Relaxed crystal structures

Mg5ZnO6 (P-3m1), relaxed in r2SCAN:
{"group": "P-3m1", "cell": {"a": 2.982, "c": 14.592}, "sites": [["Zn", "1a", 0, 0, 0], ["Mg", "2d", "2/3", "1/3", 0.1676], ["Mg", "2d", "1/3", "2/3", 0.3338], ["Mg", "1b", 0, 0, 0.5], ["O", "2d", "1/3", "2/3", 0.0862], ["O", "2c", 0, 0, 0.2507], ["O", "2d", "2/3", "1/3", 0.4169]]}

ZnSO4 (Cmcm), relaxed in r2SCAN:
{"group": "Cmcm", "cell": {"a": 5.22, "b": 7.867, "c": 6.481}, "sites": [["Zn", "4a", 0, 0, 0], ["S", "4c", 0, 0.3502, 0.25], ["O", "8f", 0, 0.2489, 0.0612], ["O", "8g", 0.2329, 0.4621, 0.25]]}

MgZnCr2O8 (C2/m), relaxed in r2SCAN:
{"group": "C2/m", "cell": {"a": 8.299, "b": 5.497, "c": 6.305, "beta": 90.13}, "sites": [["Zn", "2a", 0, 0, 0], ["Mg", "2c", 0, 0, 0.5], ["Cr", "4i", 0.3587, 0, 0.2482], ["O", "4i", 0.2465, 0, 0.0398], ["O", "4i", 0.2463, 0, 0.4552], ["O", "8j", 0.4735, 0.2519, 0.2493]]}

ZnSnV2O8 (C2/m), relaxed in r2SCAN:
{"group": "C2/m", "cell": {"a": 8.375, "b": 5.688, "c": 6.355, "beta": 91.42}, "sites": [["Zn", "2a", 0, 0, 0], ["Sn", "2c", 0, 0, 0.5], ["V", "4i", 0.3577, 0, 0.2513], ["O", "4i", 0.2421, 0, 0.0413], ["O", "4i", 0.2422, 0, 0.4649], ["O", "8j", 0.4757, 0.2601, 0.257]]}

ZnTiV2O8 (C2/m), relaxed in r2SCAN:
{"group": "C2/m", "cell": {"a": 8.302, "b": 5.618, "c": 6.242, "beta": 92.03}, "sites": [["Zn", "2a", 0, 0, 0], ["Ti", "2c", 0, 0, 0.5], ["V", "4i", 0.3553, 0, 0.257], ["O", "4i", 0.2421, 0, 0.0372], ["O", "4i", 0.2302, 0, 0.464], ["O", "8j", 0.4744, 0.2619, 0.2688]]}
